Relaxed structures: amorphous Si62Al22B16 oxynitride with 62% N

A learned potential made each cell by melting and quenching, and DFT then relaxed it at 0 K.

A cell of the glass, with its volume free (Al9B7N36O22Si26), relaxed in r2SCAN+rVV10:
100
Lattice="10.3561 0 0 0 10.3561 0 0 0 10.3561" pbc="T T T"
Si 5.246 7.182 0.077
B 7.668 0.791 0.186
N 6.982 7.272 0.314
Si 9.911 2.599 0.416
O 8.264 9.995 0.496
N 5.751 3.058 0.645
N 8.269 2.056 0.706
O 1.867 7.622 0.711
Al 4.469 4.325 0.92
O 10.106 5.79 0.944
O 2.757 3.328 1.003
Si 9.518 9.131 1.066
N 4.542 8.228 1.323
Al 4.133 10.198 1.251
Si 7.232 3.26 1.434
N 0.143 3.35 1.839
N 7.95 4.733 1.902
Al 7.71 6.706 1.934
Si 2.881 8.035 1.857
N 5.641 0.164 2.246
Si 9.654 4.804 2.178
N 2.676 9.671 2.24
N 0.176 9.891 2.193
N 8.996 8.034 2.319
B 1.511 0.108 2.424
Si 1.736 3.06 2.401
O 4.721 4.882 2.505
Al 5.668 8.748 2.731
O 2.843 6.841 2.935
N 1.839 1.489 2.965
O 6.844 2.611 3.15
B 10.085 8.708 3.051
O 6.435 7.153 3.23
Si 5.745 1.29 3.426
Si 3.551 5.462 3.418
N 2.277 4.271 3.487
N 9.991 5.296 3.795
O 4.418 2.203 3.922
N 0.418 8.554 4.278
O 4.955 8.561 4.466
Si 1.065 4.786 4.589
Al 2.445 1.362 4.694
Si 7.302 3.354 4.669
O 7.776 4.871 4.737
Si 5.653 7.009 4.733
B 8.956 5.672 4.834
N 6.135 0.474 4.885
N 4.4 5.865 4.864
N 8.433 2.14 5.199
B 4.662 2.766 5.184
O 3.347 0.024 5.253
O 0.557 0.904 5.336
O 0.658 3.38 5.356
Si 10.309 9.654 5.455
Si 7.653 0.623 5.641
N 5.916 3.188 5.645
N 1.742 5.946 5.582
N 8.612 9.645 5.62
Si 4.828 9.881 5.563
Al 0.543 7.305 5.671
Si 10.01 2.23 5.847
N 9.193 6.632 5.808
O 3.474 2.643 5.965
O 6.529 7.255 6.002
Si 3.318 6.025 6.205
Al 8.069 7.938 6.465
O 3.595 7.512 6.813
N 0.641 8.821 6.782
O 7.142 0.936 7.217
Al 6.528 2.727 7.344
N 5.005 9.723 7.277
N 3.568 4.927 7.449
N 9.962 2.293 7.555
Si 3.637 3.263 7.592
O 1.598 0.511 7.688
B 1.455 9.479 7.692
O 7.906 3.596 7.857
Si 3.881 8.571 8.014
N 7.616 8.667 8.175
Si 6.538 9.988 8.207
N 5.022 2.629 8.311
B 9.133 3.282 8.28
Si 0.98 1.793 8.416
N 2.346 2.85 8.641
N 2.288 8.79 8.696
O 8.795 6.233 8.933
Al 2.889 5.538 9.03
N 1.163 6.133 9.049
O 4.932 8.061 9.105
Si 8.233 7.696 9.441
N 9.743 3.798 9.512
N 6.501 0.662 9.647
Si 1.166 7.775 9.624
Si 10.052 5.472 9.669
Si 5.289 1.877 9.82
N 9.898 8.343 9.941
N 0.823 1.557 10.16
Si 2.5 2.095 10.207
N 4.248 5.771 10.228
N 3.83 1.092 10.33

A cell of the glass, with its volume free (Al9B7N36O22Si26), relaxed in r2SCAN+rVV10:
100
Lattice="10.3045 0 0 0 10.3045 0 0 0 10.3045" pbc="T T T"
Si 3.52 2.377 0.079
B 6.162 0.436 0.427
N 8.253 3.784 0.742
N 9.884 9.129 0.66
B 2.589 8.631 0.878
O 1.959 10.039 0.946
Al 9.238 2.253 1.398
N 6.414 1.128 1.555
Al 6.431 3.047 1.574
N 3.146 2.302 1.742
Al 0.949 6.215 1.771
N 2.377 7.6 1.848
N 2.696 5.217 1.916
O 7.316 8.824 2.082
Si 8.422 4.737 2.219
B 3.354 6.576 2.164
N 7.2 6.002 2.35
B 5.764 5.689 2.397
Si 9.718 9.379 2.367
O 0.247 2.431 2.511
Si 3.432 3.783 2.526
O 9.866 5.39 2.474
Al 2.341 0.779 2.578
N 5.246 4.24 2.586
Si 7.148 0.061 2.683
N 8.785 0.54 2.684
N 4.763 6.736 2.652
O 3.731 10.035 2.761
Si 7.751 7.529 3.047
N 7.8 3.369 3.067
O 0.714 10.178 3.077
N 9.476 7.966 3.34
Si 10.18 1.346 3.682
O 6.144 10.26 3.934
Si 4.559 9.87 4.104
N 3.394 3.619 4.229
O 1.625 1.546 4.293
Si 5.196 7.133 4.338
Si 5.035 4.145 4.428
N 6.853 7.646 4.471
Si 7.819 3.06 4.738
N 4.179 8.375 4.932
N 9.151 1.867 4.96
O 5.078 5.656 5.037
O 4.001 0.72 5.063
Si 10.143 7.883 5.091
Si 2.226 2.803 5.185
N 6.115 3.106 5.273
O 0.879 3.575 5.639
O 9.802 6.323 5.573
N 1.322 8.525 5.846
N 8.537 4.02 6.001
Si 7.53 8.184 6.012
N 9.095 8.884 5.964
Si 9.82 2.88 6.167
Si 2.996 8.419 6.224
Si 4.053 1.043 6.626
Si 8.73 5.587 6.648
O 6.532 9.254 6.632
N 3.048 2.411 6.655
B 5.69 2.841 6.66
O 2.9 4.784 6.773
N 7.532 6.74 6.937
B 3.59 3.675 7.116
N 5.575 1.483 7.19
B 2.434 5.957 7.24
Al 0.117 9.158 7.284
N 3.228 7.163 7.352
N 3.68 9.785 7.362
O 10.08 1.982 7.5
N 4.98 3.846 7.528
O 1.162 5.943 7.646
Al 5.589 9.494 7.986
N 9.172 5.126 8.366
Al 6.927 6.789 8.643
O 5.438 7.802 8.623
O 9.964 7.795 8.57
O 8.875 10.075 8.585
N 1.178 9.991 8.656
Si 9.17 1.483 8.764
N 7.821 2.517 8.785
Al 6.116 1.877 8.889
Si 0.127 6.157 8.854
Si 3.929 7.24 8.928
Si 2.834 9.929 8.897
Si 5.146 4.495 9.141
Si 8.063 4.163 9.331
N 6.669 5.132 9.305
N 6.065 0.088 9.49
O 3.457 0.999 9.522
N 3.962 5.68 9.551
Si 8.969 8.702 9.598
O 2.522 3.413 9.661
O 7.72 7.797 9.824
N 3.226 8.525 9.883
Si 0.621 0.04 10.242
N 10.037 1.486 10.238
N 5.183 3.015 10.171
Al 2.407 5.021 10.287
N 0.847 5.929 10.3

A cell of the glass, with its volume free (Al10B6N36O22Si26), relaxed in r2SCAN+rVV10:
100
Lattice="10.4912 0 0 0 10.4912 0 0 0 10.4912" pbc="T T T"
O 6.56 1.72 0.114
O 9.864 6.201 0.103
Si 3.078 7.67 0.139
O 7.216 6.901 0.161
Si 0.285 1.712 0.42
B 6.292 4.384 0.397
O 3.017 4.606 0.547
N 2.05 1.832 0.61
N 9.597 2.939 0.655
N 7.797 4.394 0.815
Si 8.432 6.108 0.804
Si 9.3 9.769 0.777
N 5.409 3.75 1.355
Si 5.846 2.099 1.522
O 10.088 0.598 1.563
O 2.456 7.316 1.585
O 8.077 9.102 1.624
O 4.501 1.25 1.907
Si 3.924 4.492 1.859
Si 8.481 3.159 1.98
Si 2.901 1.656 2.144
O 8.662 6.52 2.338
N 7.26 2.059 2.544
O 3.181 3.224 2.843
N 4.04 5.891 2.807
B 3.075 6.959 2.76
Si 8.563 8.072 2.786
N 10.065 8.834 3.097
Al 0.15 0.193 3.311
N 1.974 0.77 3.252
N 9.454 1.606 4.043
N 2.63 7.558 4.035
O 7.499 7.918 4.003
Si 7.721 1.416 4.09
O 0.774 3.7 4.072
Si 9.766 3.265 4.201
O 7.358 10.38 4.339
O 6.096 4.776 4.375
Al 2.411 3.414 4.603
Al 4.66 5.749 4.591
Si 0.087 8.3 4.602
Si 2.287 0.409 4.929
N 0.271 6.595 4.899
N 8.82 4.381 5.091
N 2.996 5.017 5.212
Si 1.992 6.369 5.206
B 2.924 8.383 5.205
Si 7.642 9.026 5.185
O 3.385 9.69 5.217
N 0.756 9.962 5.155
N 7.084 2.344 5.327
Si 7.074 4.056 5.39
N 2.635 1.917 5.686
O 5.149 7.041 5.669
N 9.286 8.73 5.727
Si 9.697 5.671 5.879
B 10.179 9.806 6.172
N 2.346 7.638 6.353
N 6.858 8.853 6.627
O 8.41 6.208 6.741
N 5.066 1.317 6.967
Si 6.542 2.17 6.958
N 6.383 4.011 7.049
Si 5.659 7.708 7.049
O 10.263 2.841 7.106
O 0.253 5.304 7.1
Si 3.405 1.94 7.264
N 10.005 10.394 7.392
Al 8.186 7.837 7.477
O 3.992 6.037 7.833
Si 4.584 10.406 7.823
Si 3.037 7.334 7.868
N 4.357 8.603 7.889
Al 9.549 1.54 7.952
N 2.993 0.5 8.13
N 7.657 1.567 8.079
Si 10.4 4.084 8.131
Al 4.777 4.55 8.203
Al 7.39 5.176 8.175
N 6.612 6.934 8.307
N 3.552 3.23 8.356
O 9.614 8.076 8.474
N 8.863 4.28 8.939
Si 9.899 9.773 8.978
N 5.726 10.223 9.148
O 0.958 3.924 9.303
N 2.067 7.234 9.283
Si 7.101 0.687 9.429
N 0.284 1.004 9.393
N 5.967 4.993 9.648
Al 2.124 0.228 9.723
Al 0.274 7.395 9.732
Si 4.784 8.97 9.72
Al 2.504 3.449 9.85
B 6.09 6.597 9.764
N 8.454 10.263 9.87
B 8.849 3.848 10.271
N 4.837 7.381 10.31
N 3.282 9.393 10.44
N 0.166 9.089 10.454

A cell of the glass, with its volume free (Al9B7N36O22Si26), relaxed in r2SCAN+rVV10:
100
Lattice="10.3201 0 0 0 10.3201 0 0 0 10.3201" pbc="T T T"
O 10.082 0.267 0.295
Si 6.388 0 0.438
B 2.181 7.503 0.406
N 4.912 9.571 0.542
Al 5.135 7.705 0.568
O 6.179 1.612 0.715
N 7.399 8.824 0.683
B 6.317 4.982 0.9
Si 7.579 2.451 0.994
Si 3.343 2.99 1.247
N 5.996 6.277 1.32
O 1.737 3.28 1.48
N 9.081 6.538 1.528
N 2.172 7.115 1.802
Si 9.702 0.215 1.874
N 7.065 3.963 1.855
N 8.195 1.085 1.96
N 3.589 1.504 2.014
Si 8.24 8.048 2.008
B 0.602 2.855 2.087
O 9.8 3.557 2.117
O 4.302 4.03 2.059
Al 0.398 7.26 2.447
N 9.657 8.938 2.415
O 2.13 9.494 2.408
Al 8.711 4.875 2.488
N 0.592 1.381 2.738
Si 2.339 0.713 2.844
N 4.662 8.167 2.924
Si 5.599 3.885 3.042
Si 2.934 8.111 2.989
Al 5.715 6.665 3.054
N 6.052 0.049 3.171
B 7.46 0.666 3.195
B 5.835 8.961 3.225
Si 4.656 1.131 3.394
N 7.057 8.02 3.473
O 0.517 6.114 3.797
N 5.545 2.471 3.954
N 5.704 5.212 4.064
N 8.416 5.239 4.227
N 3.282 0.57 4.284
N 8.306 0.709 4.324
Si 9.987 1.355 4.369
N 2.47 8.007 4.644
Si 9.696 6.118 4.924
O 9.272 7.743 4.958
O 0.548 0.116 5.098
N 10.004 2.749 5.219
Si 7.003 5.116 5.158
Si 7.685 7.899 5.175
Al 2.28 9.721 5.23
O 3.214 5.494 5.591
Si 5.553 2.645 5.727
Si 7.664 0.468 5.91
O 6.797 3.73 5.979
Si 2.881 7.028 5.996
O 7.409 9.185 6.105
N 7.141 6.553 6.17
N 6.17 1.125 6.336
N 4.057 2.906 6.323
B 9.488 2.482 6.478
N 9.738 5.823 6.627
Si 3.436 4.35 6.773
O 4.111 7.66 6.834
Al 0.366 0.315 6.915
N 8.885 1.137 6.928
O 2.025 9.701 6.957
O 1.728 6.847 7.236
N 1.824 4.207 7.437
Si 8.266 6.243 7.469
N 1.522 1.675 7.562
B 1.096 3.009 7.587
Si 0.8 5.536 7.556
N 9.941 3.179 7.682
Si 2.652 0.554 8.01
Si 5.733 0.922 7.988
N 4.381 5.033 8.086
N 4.282 0.108 8.293
O 7.877 4.887 8.333
Al 4.396 6.852 8.345
O 10.044 9.875 8.422
O 5.721 2.447 8.541
N 8.502 7.443 8.709
Al 8.792 0.969 8.853
Si 9.055 3.905 8.869
N 7.029 10.302 9.001
Si 4.903 3.764 9.076
O 5.862 7.646 9.092
O 10.263 5.267 9.179
Si 7.286 8.457 9.263
N 2.213 10.237 9.589
Si 0.705 9.513 9.71
Si 3.734 9.491 9.704
N 8.537 2.629 9.895
N 3.448 7.684 9.916
O 3.663 3.147 9.996
Al 9.693 6.794 10.024
O 6.004 4.4 10.066
N 0.846 7.891 10.15

A cell of the glass, with its volume free (Al9B7N36O22Si26), relaxed in r2SCAN+rVV10:
100
Lattice="10.4455 0 0 0 10.4455 0 0 0 10.4455" pbc="T T T"
Al 1.149 0.856 0.248
N 6.635 4.069 0.391
N 1.128 3.982 0.452
Al 2.579 8.373 0.574
B 3.691 1.896 0.72
N 8.782 9.218 0.691
Si 7.826 0.21 0.846
N 8.53 1.757 0.771
Si 7.972 7.606 0.91
Si 5.015 10.049 0.898
O 1.475 9.677 1.027
N 3.696 3.301 1.082
B 2.379 3.989 1.111
O 4.657 1.154 1.323
B 3.918 6.116 1.325
O 6.513 6.994 1.391
N 0.639 1.382 1.887
Al 6.726 5.167 1.913
N 3.172 7.217 2
B 9.459 8.874 1.993
Al 0.442 4.486 2.149
Si 9.549 1.937 2.292
N 4.883 5.422 2.319
N 5.316 9.228 2.341
O 7.4 0.313 2.434
N 8.743 7.723 2.445
N 2.374 4.612 2.523
N 9.437 3.562 2.593
Al 5.162 7.435 2.649
Si 1.155 10.353 2.567
Si 4.002 4.006 2.705
N 0.451 6.118 3.009
N 10.281 9.426 3.016
Si 2.147 6.289 3.187
N 7.935 5.462 3.391
Si 6.32 10.066 3.433
O 2.514 10.344 3.395
Si 9.288 6.478 3.458
N 6.857 2.988 3.773
Si 8.263 3.856 3.863
O 9.533 1.392 3.965
N 4.118 3.045 4.068
O 5.227 0.649 4.195
Al 9.085 8.996 4.314
O 5.254 7.504 4.359
Si 5.64 2.33 4.619
O 1.27 2.853 4.693
O 2.848 6.515 4.674
N 7.315 9.503 4.67
Al 3.554 10.406 4.767
O 9.469 7.265 4.908
Si 10.203 2.362 5.136
Si 2.825 2.85 5.202
O 9.187 3.635 5.261
Si 4.133 7.332 5.472
O 1.065 9.887 5.644
N 3.506 8.891 5.944
N 3.184 1.366 5.966
O 3.061 4.065 6.239
B 10.326 10.39 6.157
N 5.628 2.072 6.348
Si 7.571 9.39 6.323
N 9.301 9.42 6.269
N 10.348 1.348 6.554
O 5.017 6.626 6.723
Al 9.547 7.54 6.662
O 7.562 7.733 6.735
B 4.352 1.47 6.805
Si 2.061 9.245 6.767
O 1.138 7.914 7.162
Si 6.382 6.86 7.627
N 6.941 10.255 7.633
Si 6.25 1.419 7.816
Si 1.035 1.489 7.849
Si 2.836 4.128 7.838
N 4.596 0.913 8.132
N 1.424 3.151 8.126
O 7.294 5.563 8.092
N 9.89 6.39 8.06
N 1.971 10.415 8.105
N 2.378 5.674 8.3
Si 1.072 6.782 8.401
O 4.187 3.725 8.638
O 7.104 2.263 8.877
Si 8.699 5.573 8.986
N 6.143 7.781 8.986
Si 6.349 9.361 8.974
Si 3.38 0.253 9.14
O 0.155 1.574 9.374
Si 0.352 3.355 9.499
N 9.17 3.959 9.456
B 2.788 6.236 9.577
N 1.781 7.266 9.87
Al 4.901 4.238 10.145
N 2.775 1.438 10.191
Si 7.823 3.023 10.185
N 3.913 9.414 10.196
N 3.885 5.803 10.412
O 8.56 6.455 10.382
N 6.438 10.287 10.368

A cell of the glass, with its volume free (Al9B6N35O22Si26), relaxed in r2SCAN+rVV10:
98
Lattice="10.4109 0 0 0 10.4109 0 0 0 10.4109" pbc="T T T"
Si 2.679 4.712 0.094
N 8.565 4.154 0.211
O 3.224 6.24 0.174
Si 0.138 1.072 0.626
Si 3.971 7.651 0.562
N 8.803 1.307 0.805
Si 9.174 5.662 0.78
N 3.278 0.844 1.09
N 0.346 2.697 1.221
Si 3.603 2.544 1.257
Si 9.079 2.957 1.265
Si 6.914 7.608 1.28
N 5.351 6.993 1.354
O 7.898 6.32 1.548
N 2.388 3.906 1.722
N 2.877 8.397 1.694
O 10.371 5.806 1.935
N 0.76 10.402 1.859
B 7.997 1.019 1.975
O 6.841 1.788 2.062
Si 2.477 10.075 2.134
B 1.094 3.383 2.159
N 4.564 2.955 2.569
B 5.111 6.309 2.597
O 9.581 8.227 2.59
O 7.018 8.432 2.669
N 8.814 3.584 2.822
Si 2.646 7.287 2.937
Si 9.911 9.808 2.927
N 3.736 6.06 3.025
N 8.436 0.228 3.073
Si 10.16 6.837 3.233
Si 5.833 2.138 3.334
Al 3.414 4.224 3.302
Al 7.529 4.689 3.434
O 0.731 3.485 3.529
N 6.147 5.902 3.551
N 5.507 0.572 3.949
B 9.771 3.466 3.873
N 1.274 7.38 3.864
N 2.831 9.839 3.892
Al 6.945 9.832 3.865
Al 7.395 7.259 4.066
N 8.938 6.163 4.297
N 6.507 3.37 4.445
O 0.141 9.82 4.42
Si 1.5 8.984 4.772
Si 4.168 0.087 4.882
N 3.683 4.058 5.05
Al 5.229 5.152 5.075
N 6.98 8.576 5.179
N 9.311 3.451 5.307
Si 7.45 3.372 5.862
N 4.799 6.748 5.931
N 3.607 1.316 5.968
Al 9.21 5.331 6.021
Al 9.405 1.857 6.332
Si 3.418 2.978 6.29
Si 5.785 8.17 6.269
N 1.742 8.692 6.297
N 4.751 9.576 6.332
N 7.287 5.027 6.467
N 7.684 2.009 6.818
O 0.184 0.892 7.048
O 2.652 5.388 7.129
Si 4.105 0.386 7.322
Si 3.905 6.374 7.322
N 1.957 2.851 7.389
O 4.619 3.369 7.362
N 0.013 5.39 7.402
O 6.584 7.569 7.63
Si 1.462 4.458 7.751
Si 6.561 5.933 7.824
Si 2.176 8.642 7.825
Si 1.395 1.282 8.047
O 3.475 7.706 8.119
O 9.083 8.325 8.185
O 5.013 5.627 8.3
N 2.649 10.374 8.31
Al 6.9 1.542 8.406
N 4.939 1.173 8.666
O 7.452 0.001 8.753
Si 4.926 2.983 8.917
Si 0.415 6.274 8.874
N 1.018 7.921 8.874
B 10.191 8.615 8.989
O 7.36 5.5 9.161
N 6.579 3.131 9.318
Si 8.207 9.181 9.297
N 1.387 4.907 9.422
O 0.781 1.286 9.546
B 7.458 4.217 9.676
Al 3.877 0.117 9.885
O 9.662 6.54 9.967
O 9.74 9.511 9.967
N 3.783 3.394 10.134
O 4.444 8.914 10.105
O 7.335 8.395 10.388
